Relaxed crystal structures

Cs3CeF6 (Fm-3m), relaxed in r2SCAN:
{"group": "Fm-3m", "cell": {"a": 10.17}, "sites": [["Cs", "4a", 0, 0, 0], ["Cs", "8c", 0.25, 0.25, 0.25], ["Ce", "4b", 0.5, 0.5, 0.5], ["F", "24e", 0.2756, 0, 0]]}

K3LuF6 (Fm-3m), relaxed in r2SCAN:
{"group": "Fm-3m", "cell": {"a": 9.182}, "sites": [["K", "4a", 0, 0, 0], ["K", "8c", 0.25, 0.25, 0.25], ["Lu", "4b", 0.5, 0.5, 0.5], ["F", "24e", 0.2698, 0, 0]]}

Na3YbF6 (P21/c), relaxed in r2SCAN:
{"group": "P2_1/n", "cell": {"a": 5.665, "b": 5.87, "c": 8.269, "beta": 92.1}, "sites": [["Yb", "2a", 0, 0, 0], ["Na", "2d", 0, 0, 0.5], ["Na", "4e", 0.5207, 0.943, 0.2362], ["F", "4e", 0.1403, 0.0838, 0.2373], ["F", "4e", 0.6908, 0.182, 0.0594], ["F", "4e", 0.1804, 0.2937, 0.9125]]}

Li3LuF6 (P-31c), relaxed in r2SCAN:
{"group": "P-31c", "cell": {"a": 5.248, "c": 10.144}, "sites": [["Lu", "2d", "2/3", "1/3", 0.25], ["Li", "2a", 0, 0, 0.25], ["Li", "4f", "2/3", "1/3", 0.5779], ["F", "12i", 0.3287, -0.0001, 0.134]]}

Li3LuF6 (P-31c), relaxed in r2SCAN:
{"group": "P-31c", "cell": {"a": 5.136, "c": 9.317}, "sites": [["Lu", "2a", 0, 0, 0.25], ["Li", "2d", "2/3", "1/3", 0.25], ["Li", "4f", "2/3", "1/3", 0.5265], ["F", "12i", 0.3598, 0.0233, 0.1242]]}

Na3LuF6 (R-3), relaxed in r2SCAN:
{"group": "R-3", "cell": {"a": 5.78, "c": 15.238}, "sites": [["Lu", "3a", 0, 0, 0], ["Na", "3b", 0, 0, 0.5], ["Na", "6c", 0, 0, 0.2985], ["F", "18f", 0.2908, -0.0484, 0.0716]]}

Li3LuF6 (R-3), relaxed in r2SCAN:
{"group": "R-3", "cell": {"a": 5.286, "c": 13.835}, "sites": [["Lu", "3a", 0, 0, 0], ["Li", "3b", 0, 0, 0.5], ["Li", "6c", 0, 0, 0.3043], ["F", "18f", 0.3375, -0.0244, 0.0768]]}

Na3LuF6 (P-31c), relaxed in r2SCAN:
{"group": "P-31c", "cell": {"a": 5.62, "c": 10.119}, "sites": [["Lu", "2a", 0, 0, 0.25], ["Na", "2d", "2/3", "1/3", 0.25], ["Na", "4f", "2/3", "1/3", 0.5318], ["F", "12i", 0.3269, 0.025, 0.1296]]}

Na3YbF6 (R-3), relaxed in r2SCAN:
{"group": "R-3", "cell": {"a": 5.798, "c": 15.2}, "sites": [["Yb", "3a", 0, 0, 0], ["Na", "3b", 0, 0, 0.5], ["Na", "6c", 0, 0, 0.2989], ["F", "18f", 0.2926, -0.0483, 0.0712]]}

Na3YbF6 (P-31c), relaxed in r2SCAN:
{"group": "P-31c", "cell": {"a": 5.786, "c": 10.229}, "sites": [["Yb", "2b", 0, 0, 0], ["Na", "2c", "1/3", "2/3", 0.25], ["Na", "4f", "1/3", "2/3", -0.0462], ["F", "12i", 0.2957, -0.0458, 0.1056]]}

Li3LuF6 (R3), relaxed in r2SCAN:
{"group": "R3", "cell": {"a": 5.162, "c": 13.895}, "sites": [["Lu", "3a", 0, 0, 0], ["Li", "3a", 0, 0, 0.4954], ["Li", "3a", 0, 0, 0.2848], ["Li", "3a", 0, 0, 0.7903], ["F", "9b", 0.3633, -0.0194, 0.0612], ["F", "9b", -0.3135, -0.0115, -0.1063]]}

K3LuF6 (P21/c), relaxed in r2SCAN:
{"group": "P2_1/n", "cell": {"a": 6.248, "b": 6.53, "c": 8.887, "beta": 91.2}, "sites": [["Lu", "2a", 0, 0, 0], ["K", "2d", 0, 0, 0.5], ["K", "4e", 0.5191, 0.9449, 0.243], ["F", "4e", 0.117, 0.0609, 0.2228], ["F", "4e", 0.7238, 0.1774, 0.048], ["F", "4e", 0.1697, 0.2648, 0.9248]]}
